Relaxed structures: P2/c ScNbO4(110) on F-43m LiAlGe(110)

2 cells of ScNbO4(110) on 3 of LiAlGe(110), with [1-10] along [1-1-2]; the film is strained by +1.4% and −2.2% in the plane and +0.7% along its normal. The learned potential PET-MAD placed the film on the substrate, for up to three pairs of terminations. DFT then relaxed up to 6 Å on each side of the interface, with the rest of the substrate held and the rest of the film rigid, and the same atoms of each slab alone.

The interface (33 Al, 33 Ge, 33 Li, 20 Nb, 80 O and 20 Sc atoms), relaxed in r2SCAN+rVV10:
219
Lattice="4.2082 5.9513 0 -8.4164 5.9513 0 0 0 56" pbc="T T F"
Li -4.209 5.789 7.305
Li -0.001 5.789 7.305
Li -4.209 11.741 7.305
Ge -6.313 7.388 7.526
Ge -2.105 7.388 7.526
Ge 2.103 7.388 7.526
Al -0.001 2.587 8.085
Al -4.209 8.538 8.085
Al 0 8.538 8.085
Ge -4.208 4.513 9.712
Ge 0.001 4.513 9.712
Al -6.312 6.014 9.67
Al -2.104 6.014 9.67
Al 2.105 6.014 9.67
Ge -4.208 10.464 9.712
Li -2.104 3.006 9.77
Li 2.104 3.006 9.77
Li -2.104 8.957 9.77
Al 0 2.965 11.828
Li -4.208 5.945 11.838
Li 0.001 5.945 11.838
Al -4.208 8.917 11.828
Al 0 8.917 11.828
Li -4.208 11.896 11.838
Ge -6.312 7.429 11.855
Ge -2.104 7.429 11.855
Ge 2.104 7.429 11.855
Li -2.104 2.976 13.938
Li 2.104 2.976 13.938
Ge -4.208 4.463 13.938
Ge 0 4.463 13.938
Al -6.312 5.951 13.938
Al -2.104 5.951 13.938
Al 2.104 5.951 13.938
Li -2.104 8.927 13.938
Ge -4.208 10.415 13.938
Li 0 0 16.042
Ge -2.104 1.488 16.042
Al -4.208 2.976 16.042
Al 0 2.976 16.042
Li -4.208 5.951 16.042
Li 0 5.951 16.042
Ge -6.312 7.439 16.042
Ge -2.104 7.439 16.042
Al -4.208 8.927 16.042
Li -2.104 2.976 18.146
Li 2.104 2.976 18.146
Ge -4.208 4.463 18.146
Ge 0 4.463 18.146
Al -6.312 5.951 18.146
Al -2.104 5.951 18.146
Al 2.104 5.951 18.146
Li -2.104 8.927 18.146
Ge -4.208 10.415 18.146
Li 0 0 20.25
Ge -2.104 1.488 20.25
Al -4.208 2.976 20.25
Al 0 2.976 20.25
Li -4.208 5.951 20.25
Li 0 5.951 20.25
Ge -6.312 7.439 20.25
Ge -2.104 7.439 20.25
Al -4.208 8.927 20.25
Li -2.104 2.976 22.354
Li 2.104 2.976 22.354
Ge -4.208 4.463 22.354
Ge 0 4.463 22.354
Al -6.312 5.951 22.354
Al -2.104 5.951 22.354
Al 2.104 5.951 22.354
Li -2.104 8.927 22.354
Ge -4.208 10.415 22.354
Al 0.01 2.969 24.448
Li -0.026 5.953 24.434
Ge -2.135 7.419 24.432
Li -4.238 5.917 24.476
Li -8.384 5.981 24.453
Ge -6.29 7.444 24.488
Ge 2.091 7.433 24.459
Al -0.026 8.916 24.474
Al -4.216 8.953 24.455
Li -2.097 3.008 26.498
Ge -0.026 4.463 26.505
Al -2.117 5.936 26.537
Al 2.064 5.882 26.51
Li -2.215 8.925 26.468
Li 2.137 3.029 26.591
Ge -4.179 10.537 26.568
Ge -4.235 4.466 26.65
Al -6.269 6.068 26.719
Al -0.196 8.485 28.237
Al -0.055 2.927 28.523
Al -4.118 8.971 28.527
Ge 2.113 7.321 28.61
Ge -2.307 7.272 28.669
Ge -6.283 7.628 28.799
Li -0.269 5.758 29.129
Li -4.088 11.747 29.07
O -0.683 4.003 29.793
Li -2.724 4.429 29.92
O -3.58 10.009 29.973
O -4.67 5.102 30.536
Sc -4.56 7.088 30.964
Nb -6.357 4.579 31.125
O 0.049 6.288 31.061
Nb 1.549 7.313 31.133
O -3.007 3.155 31.458
Sc 0.003 4.28 31.55
O 2.026 4.376 31.585
O -6.876 6.227 31.679
O -2.63 7.424 31.687
O 2.694 6.919 32.589
O -5.191 8.034 32.742
O -1.596 9.762 32.756
O -1.357 4.983 32.87
Nb 2.569 3.814 33.235
Nb -1.817 6.865 33.198
Sc 0.397 0.84 33.327
O 0.45 2.929 33.266
Sc -3.729 3.781 33.282
O -3.741 5.827 33.506
O -0.056 7.622 33.491
O -4.193 10.629 33.462
O 1.304 5.005 34.319
O -2.147 3.081 34.482
O -6.376 6.125 34.476
O -2.859 7.975 34.467
Nb -0.554 4.085 34.714
Nb -4.737 7.02 34.693
Sc 1.552 7.008 34.664
Sc -2.582 9.992 34.675
O -0.604 0.865 35.245
O -1.255 5.778 35.214
O -5.541 8.766 35.151
O -4.787 3.846 35.262
O 0.071 3.506 36.381
O -4.137 6.481 36.381
O 0.721 7.538 36.471
O -3.488 10.514 36.471
Nb -0.032 0.345 36.966
Nb -4.24 3.32 36.966
Sc 2.096 3.307 36.986
Sc -2.113 6.283 36.986
O -2.6 4.219 37.224
O -6.808 7.195 37.224
O 2.308 5.323 37.25
O -1.901 8.299 37.25
O -1.14 1.57 38.09
O -5.348 4.546 38.09
O -0.44 5.651 38.114
O -4.648 8.627 38.114
Sc -0.927 3.586 38.355
Nb 1.202 6.546 38.376
Sc -5.135 6.561 38.355
Nb -3.006 9.522 38.376
O 0.45 8.281 38.869
O -3.758 11.257 38.869
O 1.097 3.387 38.962
O -3.112 6.363 38.962
O 1.788 6.032 40.078
O -2.42 9.007 40.078
O -1.771 4.113 40.168
O -5.979 7.088 40.168
Nb 1.685 2.871 40.663
Nb -2.523 5.846 40.663
Sc 3.812 5.833 40.682
Sc -0.396 8.809 40.682
O -0.184 1.898 40.947
O -4.392 4.873 40.947
O -0.883 6.745 40.921
O -5.092 9.721 40.921
O -2.931 2.226 41.811
O 0.576 4.096 41.786
O -7.139 5.202 41.811
O -3.632 7.072 41.786
Nb -1.29 3.121 42.073
Nb -5.498 6.097 42.073
Sc 0.79 6.112 42.051
Sc -3.418 9.087 42.051
O -2.042 4.856 42.566
O -6.25 7.832 42.566
O 2.813 5.913 42.659
O -1.395 8.889 42.659
O -0.668 2.592 43.756
O -4.876 5.568 43.756
O -0.06 6.647 43.868
O -4.268 9.622 43.868
Sc 1.337 2.388 44.385
Sc -2.871 5.363 44.385
Nb 3.389 5.396 44.358
Nb -0.819 8.372 44.358
O -3.369 3.267 44.619
O -7.577 6.243 44.619
O 1.519 4.401 44.661
O -2.689 7.377 44.661
O -1.202 4.743 45.481
O 2.274 6.631 45.454
O -5.41 7.718 45.481
O -1.934 9.606 45.454
Sc -1.62 2.671 45.694
Sc -5.829 5.647 45.694
Nb 0.417 5.67 45.759
Nb -3.791 8.646 45.759
O 0.334 2.309 46.328
O -3.874 5.285 46.328
O -0.444 7.365 46.325
O -4.652 10.341 46.325
O 0.963 5.264 47.461
O -3.245 8.24 47.461
O -2.139 3.183 47.562
O -6.347 6.158 47.562
Nb 0.912 1.548 47.954
Nb -3.296 4.523 47.954
Sc 2.759 4.725 48.042
Sc -1.449 7.701 48.042
O -0.491 0.498 48.669
O 1.922 2.943 48.716
O -4.699 3.474 48.669
O -2.286 5.919 48.716

The strained slab of P2/c ScNbO4(110) alone (20 Nb, 80 O and 20 Sc atoms), relaxed in r2SCAN+rVV10:
120
Lattice="4.2082 5.9513 0 -8.4164 5.9513 0 0 0 32" pbc="T T F"
O -0.834 3.011 6.846
O -5.041 5.985 6.846
O 0.965 6.51 6.79
O -3.243 9.485 6.79
Sc 0.117 4.738 7.457
Sc -4.091 7.713 7.457
Nb -2.226 1.948 7.554
Nb -6.434 4.924 7.554
O -3.378 3.284 7.971
O -7.587 6.259 7.971
O 1.9 4.181 8.069
O -2.308 7.157 8.069
O -1.663 1.195 9.184
O -5.871 4.17 9.184
O -0.869 5.065 9.199
O -5.077 8.041 9.198
Sc 0.286 0.824 9.828
Sc -3.922 3.8 9.829
Nb 2.456 3.781 9.774
Nb -1.752 6.756 9.774
O -0.131 7.687 10.049
O -4.339 10.662 10.048
O 0.606 2.814 10.076
O -3.603 5.79 10.076
O -2.173 3.214 10.904
O 1.364 5.056 10.866
O -6.381 6.19 10.904
O -2.844 8.032 10.866
Sc 1.538 7.067 11.135
Sc -2.67 10.043 11.135
Nb -0.509 4.053 11.154
Nb -4.717 7.029 11.154
O -1.274 5.782 11.654
O -5.482 8.758 11.654
O -0.665 0.911 11.765
O -4.874 3.887 11.765
O 0.061 3.542 12.863
O -4.147 6.518 12.863
O 0.71 7.574 12.953
O -3.498 10.55 12.953
Nb -0.042 0.381 13.449
Nb -4.25 3.357 13.449
Sc 2.085 3.344 13.468
Sc -2.123 6.319 13.468
O -2.611 4.255 13.706
O 2.297 5.359 13.732
O -6.819 7.231 13.706
O -1.911 8.335 13.732
O -1.151 1.607 14.572
O -5.359 4.582 14.572
O -0.45 5.688 14.597
O -4.658 8.663 14.597
Sc -0.937 3.622 14.837
Sc -5.145 6.598 14.837
Nb 1.191 6.583 14.858
Nb -3.017 9.558 14.858
O 1.086 3.423 15.444
O -3.122 6.399 15.444
O 0.439 8.318 15.351
O -3.769 11.293 15.351
O -1.781 4.149 16.65
O 1.778 6.068 16.56
O -5.989 7.125 16.65
O -2.431 9.044 16.56
Nb 1.675 2.907 17.145
Nb -2.534 5.883 17.145
Sc 3.802 5.87 17.165
Sc -0.406 8.845 17.165
O -0.194 1.934 17.429
O -4.403 4.91 17.429
O -0.894 6.782 17.403
O -5.102 9.757 17.403
O -2.942 2.262 18.293
O 0.566 4.133 18.268
O -7.15 5.238 18.293
O -3.642 7.108 18.268
Sc 0.78 6.148 18.534
Sc -3.428 9.124 18.534
Nb -1.3 3.158 18.555
Nb -5.508 6.133 18.555
O -2.052 4.893 19.048
O -6.26 7.868 19.048
O 2.803 5.949 19.141
O -1.405 8.925 19.141
O -0.679 2.628 20.238
O -4.887 5.604 20.238
O -0.07 6.683 20.35
O -4.278 9.659 20.35
Nb 3.378 5.432 20.84
Nb -0.83 8.408 20.84
Sc 1.327 2.424 20.867
Sc -2.881 5.399 20.867
O -3.379 3.303 21.101
O 1.508 4.437 21.143
O -7.587 6.279 21.101
O -2.7 7.413 21.143
O 2.264 6.667 21.936
O -1.944 9.643 21.936
O -1.212 4.779 21.963
O -5.42 7.755 21.963
Sc -1.631 2.708 22.176
Sc -5.839 5.683 22.176
Nb 0.407 5.707 22.241
Nb -3.801 8.682 22.241
O 0.324 2.345 22.81
O -3.884 5.321 22.81
O -0.455 7.402 22.807
O -4.663 10.377 22.807
O 0.952 5.3 23.943
O -3.256 8.276 23.943
O -2.15 3.219 24.044
O -6.358 6.195 24.044
Nb 0.901 1.584 24.436
Nb -3.307 4.56 24.436
Sc 2.748 4.762 24.524
Sc -1.46 7.737 24.524
O -0.502 0.534 25.151
O 1.911 2.979 25.198
O -4.71 3.51 25.151
O -2.297 5.955 25.198
